Relaxed structures from a DFT study of these cases:
- an O vacancy with added S near the interface of amorphous Al2O3 on bixbyite In2O3(001)
- an O vacancy near the interface of amorphous Al2O3 on bixbyite In2O3(001)

They can include metastable forms and reference structures, such as a clean host or a free molecule. Learned potentials proposed many of the starting structures, and made any amorphous part.

A periodic cell (Al44In48O137S), relaxed in r2SCAN:
230
Lattice="10.1571 0 0 0 10.1571 0 0 0 26.5713" pbc="T T T"
O 6.569 4.009 0.127
O 1.957 4.53 0.195
O 3.868 9.403 0.33
In 2.644 7.708 0.916
In 0.09 4.933 1.02
In 7.878 2.658 1.14
In 7.584 7.7 1.134
In 0.202 9.781 1.067
In 2.707 2.793 1.174
In 5.285 5.381 1.165
In 5.263 0.522 1.25
O 9.305 1.198 2.095
O 1.178 6.399 2.122
O 6.299 9.057 2.124
O 4.196 3.993 2.221
O 3.981 6.749 2.292
O 1.71 9.115 2.402
O 3.642 1.31 2.524
O 8.758 4.112 2.474
O 6.747 6.279 2.49
O 9.057 8.614 2.461
O 6.492 1.698 2.626
O 1.373 3.598 2.638
In 7.816 0.083 3.314
In 2.645 5.208 3.286
In 0.473 7.723 3.634
In 5.497 7.708 3.632
In 4.902 2.645 3.743
In 9.98 2.65 3.658
In 2.652 0.124 3.961
In 7.776 5.193 4.024
O 3.996 8.69 4.727
O 1.343 1.678 4.814
O 6.432 3.647 4.814
O 9.095 6.774 4.781
O 6.777 9.154 4.836
O 8.736 1.24 4.856
O 3.646 4.112 4.894
O 1.726 6.322 4.859
O 9.2 4 5.243
O 6.309 6.407 5.215
O 1.244 9.082 5.193
O 4.088 1.303 5.261
In 0.149 0.471 6.2
In 2.682 2.677 6.205
In 7.772 2.668 6.205
In 5.215 4.869 6.218
In 0.151 5.552 6.192
In 2.668 7.75 6.186
In 7.745 7.748 6.181
In 5.224 9.936 6.177
O 9.173 9.095 7.142
O 6.327 1.337 7.169
O 1.262 4.021 7.19
O 4.098 6.415 7.175
O 6.798 4.098 7.549
O 8.726 6.333 7.53
O 3.64 9.182 7.516
O 1.714 1.26 7.563
O 9.111 1.708 7.629
O 1.336 6.784 7.615
O 6.409 8.726 7.603
O 4.023 3.637 7.663
In 7.744 0.149 8.37
In 2.68 5.222 8.403
In 0.495 2.685 8.742
In 4.861 7.774 8.719
In 9.95 7.762 8.712
In 5.58 2.687 8.764
In 2.686 0.152 9.076
In 7.776 5.219 9.072
O 6.414 6.801 9.809
O 1.332 8.741 9.816
O 6.807 1.268 9.942
O 4.023 1.725 9.925
O 9.122 3.644 9.874
O 3.635 6.362 9.938
O 8.717 9.197 9.889
O 1.711 4.127 9.968
O 1.258 1.359 10.331
O 6.379 4.046 10.307
O 9.202 6.417 10.3
O 4.099 9.141 10.289
In 2.68 7.8 11.249
In 7.727 7.775 11.225
In 0.106 9.981 11.233
In 5.203 0.521 11.306
In 2.679 2.698 11.314
In 7.801 2.703 11.288
In 0.142 4.875 11.295
In 5.253 5.598 11.256
O 4.14 4.043 12.164
O 6.29 9.125 12.211
O 1.228 6.433 12.339
O 9.229 1.371 12.392
O 1.666 9.183 12.527
O 6.434 1.796 12.645
O 6.832 6.351 12.584
O 9.079 8.739 12.571
O 1.369 3.66 12.747
O 8.768 4.116 12.667
O 4.043 6.874 12.654
O 3.608 1.337 12.832
In 7.734 0.127 13.388
In 2.725 5.299 13.394
In 4.939 2.791 13.818
In 0.356 7.741 13.784
In 5.601 7.716 13.865
In 10.016 2.789 13.97
In 2.352 0.177 14.111
In 7.903 5.323 14.179
O 3.826 4.284 14.815
O 7.004 9.007 14.841
O 8.912 7.004 14.928
O 6.731 3.596 15.08
O 0.766 9.244 15.138
O 8.686 1.226 15.201
O 5.704 1.319 15.24
O 1.212 1.628 15.216
O 6.128 6.15 15.229
O 2.071 6.315 15.257
O 9.39 4.229 15.396
S 3.794 8.816 15.424
Al 7.217 2.027 15.799
Al 8.001 8.144 15.954
Al 10.056 0.293 16.129
Al 6.037 4.761 16.26
Al 3.129 4.962 16.309
Al 4.664 0.497 16.36
O 1.637 4.008 16.543
Al 0.078 4.858 16.803
Al 1.841 7.269 16.766
O 3.535 1.687 16.923
Al 1.858 2.251 16.913
O 9.095 9.127 16.973
O 4.653 4.176 17.162
O 0.217 6.577 17.291
O 7.003 7.652 17.324
O 7.482 4.919 17.378
O 0.562 1.163 17.589
O 7.342 2.118 17.566
O 3.075 6.232 17.618
O 5.697 10.05 17.59
O 1.485 8.627 17.896
Al 9.878 8.168 18.334
Al 8.016 3.538 18.429
O 9.764 4.045 18.425
Al 7.456 6.355 18.385
Al 4.065 3.114 18.493
Al 5.871 8.464 18.484
O 2.292 2.903 18.669
Al 6.576 0.888 18.774
O 4.192 8.229 18.957
O 5.934 6.493 19.228
Al 0.732 0.777 19.331
Al 3.829 6.392 19.306
Al 2.579 8.788 19.271
O 5.025 1.838 19.434
O 8.764 7.001 19.417
Al 1.015 3.667 19.585
O 6.868 9.409 19.59
O 9.781 9.53 19.649
O 6.918 3.92 19.718
O 4.192 4.528 19.681
O 2.429 0.306 19.774
O 7.715 1.451 20.074
O 2.135 7.292 20.074
O 0.217 2.215 20.26
Al 5.886 5.247 20.578
O 1.807 4.77 20.711
Al 8.244 9.857 20.686
Al 3.938 1.021 20.795
Al 6.469 2.567 20.927
O 4.342 6.339 21.172
Al 8.476 6.828 21.228
Al 1.523 6.381 21.44
Al 3.601 4.22 21.483
O 3.077 2.424 21.552
Al 9.288 2.285 21.698
O 7.228 5.724 21.674
O 5.551 1.202 21.761
O 5.425 3.927 21.785
O 7.858 8.405 21.811
O 3.727 9.483 21.767
O 9.974 6.186 21.945
O 9.145 0.541 22.071
O 7.761 2.989 22.104
Al 4 7.723 22.206
O 0.216 3.395 22.615
O 2.35 7.319 22.741
O 1.469 0.929 22.961
Al 1.91 2.802 22.953
Al 6.885 4.232 23.08
O 2.846 4.438 23.117
Al 2.921 10.132 23.193
Al 10.153 0.037 23.426
Al 9.935 4.991 23.366
Al 6.922 8.301 23.36
Al 5.71 1.173 23.502
O 5.203 7.751 23.512
O 0.099 8.523 23.935
O 6.88 10.013 24.009
O 4.086 0.89 24.131
O 8.404 4.694 24.119
O 6.147 2.724 24.171
O 6.087 5.389 24.154
O 7.935 7.365 24.428
O 0.876 5.838 24.487
Al 1.737 7.627 24.482
O 2.497 9.278 24.621
O 1.708 2.986 24.723
O 9.478 1.001 24.808
Al 4.845 6.371 24.906
Al 2.43 4.773 25.028
Al 7.476 5.777 25.252
O 3.137 6.762 25.335
Al 7.908 0.321 25.401
Al 9.438 7.745 25.389
Al 0.457 2.167 25.622
Al 5.329 3.217 25.643
O 4.222 4.602 25.605
Al 3.209 0.407 25.747
O 6.047 6.745 26.279
O 0.875 8.02 26.299
O 8.602 9.113 26.317
O 4.231 1.949 26.437
O 6.92 1.16 26.523
O 8.795 6.308 26.517
O 1.578 1.071 26.566
O 9.582 3.173 26.565

A periodic cell (Al44In48O137S, charge +1, net moment 1 μB), relaxed in r2SCAN:
230
Lattice="10.1571 0 0 0 10.1571 0 0 0 26.5713" pbc="T T T"
O 6.692 4.118 0.067
O 2.118 4.545 0.161
O 3.898 9.348 0.323
In 0.178 4.945 1.001
In 2.63 7.719 0.966
In 0.211 9.79 1.066
In 7.949 2.707 1.165
In 2.748 2.766 1.179
In 5.293 5.403 1.163
In 7.619 7.71 1.175
In 5.263 0.499 1.291
O 9.321 1.221 2.072
O 1.209 6.405 2.114
O 6.328 9.071 2.133
O 4.253 3.974 2.196
O 3.995 6.746 2.303
O 1.72 9.13 2.406
O 3.664 1.3 2.541
O 8.813 4.149 2.473
O 6.757 6.282 2.489
O 9.086 8.636 2.468
O 6.524 1.716 2.592
O 1.401 3.617 2.59
In 7.843 0.105 3.333
In 2.683 5.207 3.301
In 10.018 2.677 3.67
In 0.493 7.732 3.653
In 5.519 7.714 3.657
In 4.938 2.648 3.757
In 2.67 0.131 3.988
In 7.802 5.206 4.034
O 4.013 8.697 4.728
O 8.769 1.265 4.847
O 1.371 1.7 4.808
O 6.464 3.656 4.809
O 1.744 6.332 4.849
O 9.112 6.789 4.78
O 6.796 9.167 4.835
O 3.676 4.115 4.881
O 9.227 4.015 5.24
O 6.334 6.415 5.216
O 1.263 9.096 5.196
O 4.114 1.313 5.263
In 0.171 0.487 6.213
In 2.708 2.688 6.22
In 7.797 2.685 6.219
In 5.24 4.88 6.23
In 0.169 5.566 6.207
In 2.688 7.759 6.199
In 7.765 7.761 6.196
In 5.244 9.948 6.194
O 9.191 9.11 7.142
O 6.351 1.353 7.167
O 1.286 4.032 7.188
O 4.116 6.426 7.173
O 6.819 4.112 7.548
O 8.744 6.343 7.53
O 3.656 9.196 7.516
O 1.733 1.272 7.56
O 9.133 1.722 7.627
O 1.351 6.797 7.613
O 6.425 8.738 7.605
O 4.046 3.651 7.657
In 7.761 0.164 8.381
In 2.699 5.234 8.413
In 4.875 7.788 8.73
In 9.965 7.775 8.722
In 0.511 2.701 8.752
In 5.596 2.699 8.774
In 2.699 0.166 9.085
In 7.79 5.233 9.081
O 6.428 6.814 9.809
O 1.345 8.755 9.818
O 6.82 1.282 9.944
O 4.034 1.741 9.925
O 9.133 3.656 9.876
O 3.648 6.378 9.938
O 8.732 9.208 9.891
O 1.723 4.139 9.969
O 1.269 1.371 10.33
O 6.389 4.06 10.307
O 9.213 6.43 10.3
O 4.11 9.155 10.291
In 7.737 7.789 11.231
In 0.115 9.996 11.24
In 5.21 0.536 11.312
In 2.687 2.71 11.321
In 7.811 2.717 11.296
In 0.151 4.888 11.301
In 5.264 5.612 11.262
In 2.688 7.815 11.256
O 4.147 4.058 12.166
O 6.298 9.139 12.211
O 1.234 6.449 12.339
O 9.238 1.386 12.396
O 1.669 9.196 12.533
O 6.441 1.809 12.649
O 6.838 6.366 12.585
O 9.086 8.753 12.576
O 1.376 3.673 12.749
O 8.775 4.133 12.67
O 4.05 6.891 12.656
O 3.612 1.351 12.835
In 7.742 0.141 13.391
In 2.73 5.315 13.393
In 4.941 2.809 13.818
In 0.359 7.751 13.791
In 5.603 7.737 13.865
In 10.021 2.806 13.975
In 2.353 0.189 14.115
In 7.905 5.339 14.181
O 3.833 4.311 14.821
O 7 9.029 14.846
O 8.909 7.02 14.936
O 6.728 3.615 15.078
O 8.685 1.242 15.207
O 1.217 1.641 15.221
O 6.131 6.177 15.23
O 0.77 9.248 15.156
O 5.697 1.343 15.251
O 2.056 6.334 15.256
O 9.386 4.242 15.401
S 3.792 8.837 15.437
Al 7.216 2.047 15.8
Al 7.988 8.157 15.957
Al 10.05 0.302 16.134
Al 6.019 4.781 16.247
Al 3.119 4.989 16.309
Al 4.656 0.523 16.368
O 1.633 4.028 16.553
Al 0.072 4.879 16.804
Al 1.828 7.302 16.756
Al 1.848 2.268 16.914
O 3.539 1.724 16.95
O 9.082 9.14 16.981
O 4.643 4.208 17.168
O 0.209 6.597 17.3
O 6.985 7.676 17.333
O 7.462 4.938 17.375
O 0.552 1.18 17.591
O 7.333 2.14 17.572
O 3.063 6.262 17.616
O 5.681 10.075 17.605
O 1.472 8.647 17.902
Al 9.867 8.178 18.335
Al 8 3.567 18.427
O 9.749 4.064 18.427
Al 7.431 6.371 18.382
Al 4.048 3.119 18.473
Al 5.857 8.492 18.489
O 2.274 2.913 18.68
Al 6.575 0.909 18.776
O 4.181 8.247 18.98
O 5.915 6.506 19.239
Al 0.724 0.796 19.329
Al 3.825 6.404 19.293
Al 2.561 8.798 19.275
O 5.025 1.87 19.443
O 8.737 6.998 19.431
Al 0.992 3.679 19.579
O 6.861 9.429 19.6
O 6.917 3.957 19.733
O 4.17 4.538 19.679
O 9.776 9.544 19.655
O 2.421 0.321 19.775
O 7.712 1.474 20.084
O 2.115 7.307 20.089
O 0.205 2.229 20.275
Al 5.857 5.262 20.582
O 1.776 4.771 20.725
Al 8.246 9.872 20.678
Al 3.916 1.034 20.781
Al 6.445 2.584 20.914
O 4.322 6.344 21.178
Al 8.438 6.819 21.231
Al 1.48 6.383 21.437
Al 3.568 4.227 21.465
O 3.054 2.426 21.558
O 5.532 1.204 21.748
Al 9.245 2.301 21.689
O 7.154 5.763 21.744
O 5.391 3.936 21.79
O 7.877 8.417 21.812
O 3.701 9.494 21.766
O 9.929 6.173 21.962
O 9.119 0.559 22.084
O 7.729 3.024 22.101
Al 3.957 7.741 22.167
O 0.172 3.388 22.656
O 2.317 7.319 22.739
Al 1.882 2.802 22.943
O 1.456 0.921 22.993
Al 6.806 4.237 23.084
O 2.832 4.441 23.108
Al 2.908 10.129 23.201
Al 6.965 8.335 23.347
Al 10.126 0.045 23.429
Al 9.867 4.985 23.386
Al 5.699 1.166 23.476
O 5.216 7.825 23.469
O 0.057 8.529 23.955
O 6.888 10.031 24.018
O 4.094 0.862 24.147
O 6.156 2.712 24.146
O 8.303 4.717 24.129
O 5.902 5.344 24.263
O 0.848 5.813 24.497
O 7.858 7.332 24.464
Al 1.71 7.599 24.482
O 2.517 9.23 24.621
O 1.738 2.982 24.719
O 9.479 1.021 24.826
Al 2.468 4.769 24.942
Al 4.902 6.678 24.864
O 3.175 6.668 25.257
Al 7.895 0.382 25.406
Al 7.417 5.698 25.368
Al 9.387 7.75 25.396
Al 0.495 2.16 25.611
O 4.282 4.396 25.63
Al 3.229 0.362 25.749
Al 5.513 3.022 25.738
O 6.014 6.81 26.305
O 0.872 7.995 26.292
O 8.568 9.155 26.327
O 6.872 1.345 26.436
O 4.266 1.878 26.478
O 8.789 6.317 26.541
O 1.607 1.053 26.558
O 9.661 3.212 26.559

A periodic cell (Al44In48O137S, charge +2), relaxed in r2SCAN:
230
Lattice="10.1571 0 0 0 10.1571 0 0 0 26.5713" pbc="T T T"
O 9.717 3.264 0.025
O 2.793 4.419 0.029
O 6.629 4.054 0.138
O 3.905 9.312 0.314
In 2.643 7.719 0.964
In 10.141 4.992 1.089
In 0.208 9.772 1.062
In 7.936 2.667 1.182
In 5.319 5.378 1.218
In 7.589 7.714 1.167
In 5.28 0.445 1.307
In 2.774 2.603 1.275
O 1.23 6.344 2.02
O 9.331 1.213 2.06
O 4.266 3.914 2.244
O 6.327 9.043 2.16
O 3.992 6.714 2.304
O 1.371 3.636 2.439
O 1.72 9.096 2.402
O 8.765 4.123 2.501
O 6.777 6.275 2.511
O 9.093 8.611 2.455
O 3.7 1.211 2.583
O 6.536 1.672 2.606
In 2.711 5.165 3.297
In 7.858 0.075 3.359
In 0.499 7.706 3.643
In 10.028 2.66 3.666
In 5.528 7.689 3.689
In 4.966 2.608 3.801
In 2.676 0.084 4.03
In 7.79 5.197 4.083
O 4.015 8.665 4.739
O 8.789 1.252 4.842
O 1.392 1.703 4.769
O 6.474 3.636 4.83
O 1.742 6.314 4.798
O 9.12 6.775 4.774
O 6.802 9.145 4.848
O 3.672 4.088 4.893
O 9.248 3.996 5.226
O 6.337 6.396 5.239
O 1.258 9.074 5.195
O 4.115 1.285 5.284
In 0.178 0.475 6.221
In 2.714 2.671 6.24
In 7.812 2.671 6.239
In 0.176 5.549 6.212
In 2.692 7.734 6.208
In 7.776 7.75 6.219
In 5.253 9.931 6.223
In 5.241 4.86 6.258
O 9.199 9.098 7.143
O 6.363 1.341 7.169
O 1.291 4.018 7.186
O 4.116 6.41 7.173
O 1.736 1.253 7.547
O 8.753 6.324 7.525
O 3.656 9.179 7.516
O 9.146 1.708 7.626
O 6.831 4.1 7.552
O 1.353 6.78 7.596
O 6.431 8.724 7.615
O 4.053 3.636 7.667
In 7.768 0.153 8.396
In 2.703 5.221 8.426
In 4.878 7.777 8.745
In 9.975 7.763 8.73
In 0.515 2.691 8.763
In 5.605 2.687 8.791
In 2.704 0.155 9.091
In 7.796 5.225 9.092
O 6.436 6.805 9.809
O 1.354 8.743 9.812
O 6.826 1.274 9.948
O 4.036 1.731 9.923
O 9.136 3.647 9.875
O 3.652 6.371 9.939
O 8.743 9.197 9.892
O 1.724 4.128 9.967
O 1.275 1.36 10.322
O 6.393 4.053 10.31
O 9.22 6.422 10.296
O 4.116 9.148 10.291
In 7.744 7.784 11.237
In 0.121 9.99 11.246
In 5.212 0.531 11.322
In 2.692 2.701 11.326
In 7.817 2.714 11.305
In 0.155 4.883 11.306
In 5.272 5.607 11.27
In 2.692 7.811 11.261
O 4.149 4.054 12.163
O 6.306 9.135 12.208
O 1.237 6.448 12.332
O 9.246 1.384 12.394
O 1.677 9.195 12.532
O 6.444 1.807 12.65
O 6.844 6.363 12.584
O 9.094 8.749 12.578
O 1.38 3.67 12.747
O 8.779 4.133 12.67
O 4.056 6.89 12.655
O 3.62 1.349 12.834
In 7.749 0.142 13.391
In 2.732 5.316 13.388
In 4.948 2.815 13.818
In 0.367 7.745 13.797
In 5.606 7.743 13.863
In 10.024 2.809 13.978
In 2.357 0.189 14.115
In 7.911 5.345 14.183
O 3.842 4.327 14.817
O 6.997 9.041 14.844
O 8.91 7.028 14.939
O 6.733 3.626 15.077
O 8.691 1.251 15.206
O 1.226 1.646 15.217
O 6.138 6.192 15.228
O 2.047 6.349 15.241
O 0.779 9.247 15.161
O 5.702 1.359 15.254
O 9.392 4.252 15.401
S 3.799 8.849 15.444
Al 7.224 2.059 15.804
Al 7.986 8.168 15.954
Al 10.054 0.307 16.13
Al 6.015 4.795 16.237
Al 3.122 5.009 16.301
Al 4.658 0.543 16.368
O 1.64 4.044 16.55
Al 1.833 7.334 16.734
Al 0.081 4.901 16.796
Al 1.848 2.282 16.906
O 3.545 1.747 16.957
O 9.081 9.151 16.977
O 4.642 4.226 17.162
O 0.219 6.617 17.298
O 6.975 7.7 17.331
O 7.453 4.959 17.373
O 0.55 1.196 17.582
O 7.346 2.157 17.581
O 3.073 6.293 17.597
O 5.684 10.109 17.61
O 1.473 8.674 17.889
Al 9.873 8.189 18.324
Al 4.043 3.124 18.45
Al 7.999 3.598 18.42
O 9.747 4.088 18.419
Al 7.421 6.393 18.374
Al 5.858 8.528 18.48
O 2.27 2.921 18.679
Al 6.586 0.938 18.781
O 4.187 8.27 18.981
O 5.908 6.517 19.238
Al 0.723 0.811 19.316
Al 3.846 6.422 19.266
Al 2.562 8.816 19.257
O 5.031 1.894 19.448
O 8.73 7.012 19.426
Al 0.98 3.688 19.564
O 6.867 9.457 19.597
O 6.928 3.97 19.747
O 4.166 4.55 19.66
O 9.778 9.556 19.651
O 2.42 0.337 19.765
O 7.72 1.498 20.118
O 2.105 7.332 20.075
O 0.193 2.239 20.263
Al 5.854 5.276 20.58
O 1.762 4.784 20.714
Al 8.254 9.878 20.672
Al 3.9 1.049 20.763
Al 6.418 2.604 20.92
O 4.308 6.355 21.166
Al 8.425 6.83 21.219
Al 3.551 4.238 21.416
Al 1.458 6.403 21.4
O 3.029 2.434 21.546
Al 9.182 2.308 21.641
O 7.144 5.78 21.749
O 5.502 1.221 21.75
O 5.367 3.956 21.786
O 7.873 8.431 21.805
O 3.678 9.507 21.762
O 9.917 6.189 21.964
O 9.117 0.571 22.085
O 7.679 3.02 22.148
Al 3.933 7.752 22.148
O 0.136 3.394 22.621
O 2.291 7.317 22.725
Al 1.843 2.809 22.909
O 1.452 0.951 23.039
Al 6.758 4.269 23.101
O 2.831 4.445 23.066
Al 2.906 10.148 23.195
Al 6.943 8.366 23.321
Al 10.113 0.077 23.431
Al 9.832 4.981 23.36
Al 5.681 1.199 23.472
O 5.198 7.854 23.458
O 0.055 8.557 23.959
O 6.876 10.06 24.008
O 8.292 4.733 24.139
O 4.084 0.871 24.156
O 6.071 2.747 24.184
O 5.895 5.365 24.286
O 0.826 5.799 24.51
O 7.849 7.386 24.46
Al 1.697 7.625 24.457
O 2.527 9.226 24.61
O 1.677 3.075 24.705
O 9.469 1.049 24.846
Al 2.418 4.835 24.773
Al 4.904 6.697 24.845
O 3.158 6.638 25.189
Al 7.387 5.771 25.298
Al 7.884 0.389 25.394
Al 9.377 7.787 25.39
Al 0.497 2.182 25.608
Al 3.245 0.334 25.738
Al 5.5 2.952 25.814
O 4.12 4.402 25.861
O 5.997 6.811 26.322
O 0.87 7.999 26.284
O 8.559 9.173 26.332
O 6.857 1.344 26.432
O 1.618 1.065 26.547
O 4.263 1.808 26.51
O 8.757 6.334 26.529

A periodic cell (Al44In48O137S), relaxed in HSE06:
230
Lattice="10.1571 0 0 0 10.1571 0 0 0 26.5713" pbc="T T T"
O 1.572 1.078 0.003
O 9.57 3.166 0.003
O 6.511 3.954 0.194
O 1.944 4.489 0.183
O 3.862 9.417 0.346
In 2.654 7.717 0.922
In 0.096 4.918 1.026
In 7.599 7.703 1.143
In 0.207 9.788 1.084
In 7.875 2.645 1.151
In 2.713 2.79 1.19
In 5.307 5.381 1.194
In 5.267 0.52 1.256
O 9.306 1.197 2.11
O 1.182 6.389 2.123
O 6.307 9.052 2.126
O 4.187 4.003 2.234
O 3.989 6.748 2.292
O 1.71 9.114 2.41
O 3.649 1.312 2.535
O 8.761 4.106 2.479
O 6.761 6.289 2.5
O 9.064 8.619 2.471
O 6.487 1.682 2.638
O 1.377 3.597 2.647
In 7.819 0.085 3.323
In 2.645 5.207 3.291
In 0.48 7.718 3.633
In 5.506 7.715 3.637
In 4.905 2.648 3.747
In 9.985 2.65 3.664
In 2.657 0.124 3.967
In 7.785 5.193 4.03
O 4.005 8.693 4.729
O 1.348 1.676 4.818
O 6.436 3.652 4.814
O 9.102 6.772 4.785
O 6.781 9.155 4.84
O 8.744 1.246 4.859
O 3.652 4.111 4.9
O 1.729 6.325 4.857
O 9.203 4.005 5.245
O 6.317 6.408 5.214
O 1.253 9.084 5.192
O 4.094 1.305 5.263
In 0.155 0.474 6.199
In 2.688 2.679 6.207
In 7.777 2.672 6.205
In 5.219 4.873 6.217
In 0.156 5.556 6.194
In 2.673 7.753 6.184
In 7.75 7.751 6.181
In 5.229 9.94 6.178
O 9.175 9.101 7.138
O 6.336 1.341 7.166
O 1.271 4.026 7.19
O 4.099 6.418 7.173
O 6.802 4.101 7.546
O 8.732 6.34 7.531
O 3.646 9.184 7.513
O 1.717 1.267 7.562
O 9.118 1.712 7.625
O 1.337 6.786 7.608
O 6.411 8.733 7.599
O 4.03 3.645 7.662
In 7.749 0.156 8.363
In 2.685 5.228 8.4
In 0.498 2.694 8.738
In 4.862 7.78 8.713
In 9.954 7.768 8.706
In 5.586 2.694 8.758
In 2.688 0.158 9.072
In 7.78 5.225 9.069
O 6.412 6.805 9.803
O 1.333 8.749 9.807
O 6.811 1.282 9.931
O 4.028 1.73 9.92
O 9.127 3.655 9.872
O 3.637 6.375 9.931
O 8.722 9.202 9.874
O 1.71 4.136 9.962
O 1.263 1.37 10.32
O 6.384 4.056 10.298
O 9.203 6.423 10.295
O 4.098 9.15 10.279
In 5.253 5.604 11.249
In 2.685 7.81 11.244
In 7.722 7.784 11.21
In 0.105 9.997 11.213
In 5.208 0.529 11.29
In 2.684 2.711 11.305
In 7.802 2.715 11.282
In 0.147 4.886 11.291
O 4.141 4.054 12.158
O 6.293 9.138 12.197
O 9.223 1.38 12.382
O 1.232 6.442 12.355
O 9.07 8.76 12.54
O 1.662 9.199 12.502
O 6.432 1.802 12.63
O 6.83 6.362 12.572
O 4.045 6.878 12.646
O 1.373 3.673 12.735
O 8.774 4.125 12.657
O 3.607 1.35 12.82
In 7.73 0.136 13.375
In 2.736 5.305 13.399
In 0.333 7.774 13.746
In 4.939 2.786 13.808
In 5.608 7.717 13.854
In 10.026 2.796 13.955
In 2.356 0.179 14.091
In 7.907 5.324 14.168
O 3.836 4.272 14.806
O 7.02 8.998 14.818
O 8.921 7.003 14.898
O 6.739 3.599 15.075
O 0.759 9.26 15.093
O 8.687 1.228 15.193
O 5.714 1.328 15.236
O 1.218 1.629 15.196
O 6.147 6.15 15.219
O 2.127 6.292 15.286
O 9.397 4.225 15.379
S 3.803 8.835 15.392
Al 7.225 2.033 15.797
Al 8.007 8.133 15.937
Al 10.062 0.29 16.106
Al 6.042 4.761 16.25
Al 3.137 4.949 16.305
Al 4.676 0.5 16.351
O 1.641 3.994 16.539
Al 0.077 4.834 16.795
Al 1.843 7.215 16.794
O 3.546 1.687 16.915
Al 1.868 2.239 16.9
O 9.111 9.113 16.948
O 4.661 4.173 17.157
O 0.211 6.552 17.28
O 7.015 7.653 17.32
O 7.481 4.918 17.379
O 0.581 1.142 17.57
O 7.345 2.116 17.566
O 3.075 6.199 17.645
O 5.698 10.05 17.589
O 1.489 8.592 17.894
Al 9.876 8.166 18.319
Al 8.012 3.537 18.427
O 9.763 4.029 18.415
Al 7.462 6.356 18.383
Al 4.07 3.11 18.488
Al 5.879 8.463 18.479
O 2.298 2.889 18.661
Al 6.574 0.889 18.777
O 4.2 8.216 18.948
O 5.947 6.491 19.231
Al 0.742 0.768 19.315
Al 3.833 6.383 19.318
Al 2.588 8.771 19.266
O 5.025 1.832 19.434
O 8.772 7 19.411
Al 1.02 3.654 19.573
O 6.874 9.412 19.582
O 9.783 9.528 19.629
O 6.925 3.911 19.723
O 4.204 4.519 19.682
O 2.433 0.288 19.767
O 7.715 1.447 20.082
O 2.159 7.288 20.089
O 0.217 2.203 20.243
Al 5.895 5.243 20.579
O 1.81 4.764 20.69
Al 8.254 9.851 20.676
Al 3.939 1.016 20.795
Al 6.468 2.566 20.932
O 4.35 6.334 21.173
Al 8.487 6.824 21.224
Al 1.546 6.366 21.447
O 3.076 2.417 21.544
Al 3.604 4.207 21.473
Al 9.28 2.274 21.679
O 7.242 5.717 21.669
O 5.544 1.208 21.765
O 5.43 3.929 21.79
O 7.863 8.401 21.803
O 3.732 9.484 21.773
O 9.99 6.187 21.939
O 9.159 0.531 22.062
O 7.759 2.977 22.114
Al 4.006 7.72 22.206
O 0.206 3.393 22.589
O 2.365 7.313 22.749
Al 1.896 2.798 22.933
O 1.476 0.925 22.959
Al 6.895 4.232 23.086
O 2.826 4.43 23.092
Al 2.931 10.136 23.199
Al 0.004 0.04 23.427
Al 9.952 4.99 23.355
Al 6.922 8.316 23.352
Al 5.711 1.184 23.506
O 5.214 7.747 23.505
O 0.117 8.529 23.945
O 6.882 10.024 24.007
O 4.091 0.894 24.14
O 8.418 4.719 24.111
O 6.148 2.728 24.186
O 6.107 5.396 24.159
O 7.946 7.407 24.429
O 0.896 5.831 24.481
Al 1.754 7.628 24.491
O 2.506 9.284 24.626
O 1.685 2.984 24.7
O 9.48 1.001 24.806
Al 4.845 6.348 24.919
Al 2.417 4.75 25.018
Al 7.497 5.829 25.221
Al 7.912 0.32 25.403
O 3.15 6.776 25.362
Al 9.454 7.77 25.4
Al 0.454 2.171 25.627
O 4.209 4.596 25.564
Al 5.313 3.213 25.652
Al 3.208 0.412 25.754
O 6.061 6.721 26.287
O 0.886 8.029 26.31
O 8.616 9.124 26.332
O 4.219 1.946 26.446
O 6.926 1.141 26.537
O 8.803 6.324 26.511
